Relaxed crystal structures

Cu2Si2O5 (Ccc2), relaxed in HSE06:
{"group": "Ccc2", "cell": {"a": 6.958, "b": 15.799, "c": 5.212}, "sites": [["Cu", "8d", 0.2821, 0.0014, 0.311], ["Si", "8d", 0.1308, 0.1639, 0.0329], ["O", "8d", 0.2722, 0.0827, 0.058], ["O", "8d", 0.0336, 0.1614, 0.7515], ["O", "4c", 0.25, 0.25, 0.0658]]}

Ir2SiO5 (P-1), relaxed in HSE06:
{"group": "P-1", "cell": {"a": 7.391, "b": 8.381, "c": 5.958, "alpha": 91.85, "beta": 100.84, "gamma": 105.9}, "sites": [["Ir", "2i", 0.3255, 0.7072, 0.4569], ["Ir", "2i", 0.3069, 0.7009, 0.9521], ["Ir", "2i", 0.1073, 0.3821, 0.6392], ["Ir", "2i", 0.1076, 0.9219, 0.1618], ["Si", "2i", 0.2946, 0.0555, 0.7106], ["Si", "2i", 0.2895, 0.3382, 0.1818], ["O", "2i", 0.1071, 0.1683, 0.1303], ["O", "2i", 0.1164, 0.6893, 0.1799], ["O", "2i", 0.288, 0.4491, 0.9581], ["O", "2i", 0.2924, 0.9425, 0.9321], ["O", "2i", 0.1105, 0.1344, 0.6638], ["O", "2i", 0.119, 0.6233, 0.6385], ["O", "2i", 0.2896, 0.4514, 0.4138], ["O", "2i", 0.2967, 0.9477, 0.477], ["O", "2i", 0.4878, 0.2807, 0.2364], ["O", "2i", 0.4881, 0.2156, 0.7576]]}

Ir2O3 (R-3c), no spin, relaxed in HSE06:
{"group": "R-3c", "cell": {"a": 5.19, "c": 13.946}, "sites": [["Ir", "12c", 0, 0, 0.3492], ["O", "18e", 0.2983, 0, 0.25]]}

Au4Si5O12 (I-4), relaxed in HSE06:
{"group": "I-4", "cell": {"a": 13.249, "c": 6.445}, "sites": [["Au", "8g", 0.2498, 0.2496, 0.6238], ["Si", "2a", 0, 0, 0], ["Si", "8g", 0.1017, 0.0968, 0.3798], ["O", "8g", 0.1889, 0.1818, 0.3734], ["O", "8g", 0.0762, 0.0642, 0.144], ["O", "8g", 0.0007, 0.1404, 0.4902]]}

Si4O7 (P32), relaxed in HSE06:
{"group": "P3_2", "cell": {"a": 9.651, "c": 5.274}, "sites": [["Si", "3a", 0.9371, 0.876, 0.0041], ["Si", "3a", 0.3901, 0.83, 0.0032], ["Si", "3a", 0.9076, 0.309, 0], ["Si", "3a", 0.4007, 0.3493, -0.0183], ["O", "3a", 0.3615, 0.9719, 0.0972], ["O", "3a", 0.8774, 0.44, 0.1415], ["O", "3a", 0.3702, 0.4843, 0.1056], ["O", "3a", 0.7698, 0.752, 0.8554], ["O", "3a", 0.2236, 0.6835, 0.9037], ["O", "3a", 0.741, 0.1724, 0.8815], ["O", "3a", 0.2438, 0.2268, 0.8236]]}

GeSi3O7 (P32), relaxed in HSE06:
{"group": "P3_2", "cell": {"a": 9.771, "c": 5.366}, "sites": [["Ge", "3a", 0.9312, 0.8738, 0.004], ["Si", "3a", 0.3937, 0.8312, 0.0123], ["Si", "3a", 0.9052, 0.3212, 0.0096], ["Si", "3a", 0.4006, 0.3425, 0.9988], ["O", "3a", 0.3649, 0.9684, 0.1185], ["O", "3a", 0.8752, 0.4544, 0.1359], ["O", "3a", 0.3764, 0.479, 0.1231], ["O", "3a", 0.7503, 0.7241, 0.8813], ["O", "3a", 0.2305, 0.69, 0.9027], ["O", "3a", 0.7428, 0.1849, 0.8881], ["O", "3a", 0.2345, 0.2208, 0.8698]]}

Cu4Si5O12 (I-4), relaxed in r2SCAN:
{"group": "I-4", "cell": {"a": 12.531, "c": 6.245}, "sites": [["Cu", "8g", 0.2502, 0.2499, 0.6245], ["Si", "2a", 0, 0, 0], ["Si", "8g", 0.1112, 0.0989, 0.381], ["O", "8g", 0.2019, 0.1898, 0.3747], ["O", "8g", 0.0951, 0.0495, 0.1435], ["O", "8g", -0.0032, 0.1467, 0.4583]]}

Cu2Si2O5 (Cmcm), relaxed in r2SCAN:
{"group": "Cmcm", "cell": {"a": 7.614, "b": 14.083, "c": 5.281}, "sites": [["Cu", "8d", 0.25, 0.25, 0], ["Si", "8g", 0.2114, 0.0537, 0.25], ["O", "4c", 0, 0.0516, 0.25], ["O", "8e", 0.2826, 0, 0], ["O", "8g", 0.218, 0.6622, 0.25]]}

Cu4Si5O12 (I-4), relaxed in HSE06:
{"group": "I-4", "cell": {"a": 12.609, "c": 6.3}, "sites": [["Cu", "8g", 0.2502, 0.25, 0.6259], ["Si", "2a", 0, 0, 0], ["Si", "8g", 0.1086, 0.1017, 0.3813], ["O", "8g", 0.1976, 0.1929, 0.3763], ["O", "8g", 0.0894, 0.0572, 0.143], ["O", "8g", 0.9961, 0.1468, 0.4694]]}

Au2Si9O19 (Cmcm), relaxed in HSE06:
{"group": "Cmcm", "cell": {"a": 14.241, "b": 22.771, "c": 7.45}, "sites": [["Au", "8e", 0.2099, 0, 0], ["Si", "4c", 0, 0.169, 0.25], ["Si", "8f", 0, 0.2693, 0.5429], ["Si", "8g", 0.2007, 0.11, 0.25], ["Si", "16h", 0.2018, 0.3124, 0.0429], ["O", "4c", 0, 0.7502, 0.25], ["O", "8d", 0.25, 0.25, 0], ["O", "8f", 0, 0.21, 0.074], ["O", "8g", 0.0913, 0.128, 0.25], ["O", "8g", 0.2119, 0.039, 0.25], ["O", "8g", 0.2176, 0.3287, 0.25], ["O", "16h", 0.0911, 0.3086, 0.0003], ["O", "16h", 0.2492, 0.3633, 0.574]]}

Cu4Si5O12 (P-421c), no spin, relaxed in HSE06:
{"group": "P-42_1c", "cell": {"a": 10.483, "c": 6.309}, "sites": [["Cu", "8e", 0.0949, 0.4049, 0.1257], ["Si", "2a", 0, 0, 0], ["Si", "8e", 0.0156, 0.1779, 0.381], ["O", "8e", 0.0141, 0.8734, 0.1437], ["O", "8e", 0.0372, 0.33, 0.376], ["O", "8e", 0.104, 0.8578, 0.5332]]}

Cu4Si5O12 (P-421c), relaxed in r2SCAN:
{"group": "P-42_1c", "cell": {"a": 10.294, "c": 6.27}, "sites": [["Cu", "8e", 0.088, 0.4118, 0.124], ["Si", "2a", 0, 0, 0], ["Si", "8e", 0.0105, 0.1803, 0.3806], ["O", "8e", 0.0255, 0.8724, 0.1442], ["O", "8e", 0.03, 0.3358, 0.3742], ["O", "8e", 0.1068, 0.8572, 0.5427]]}
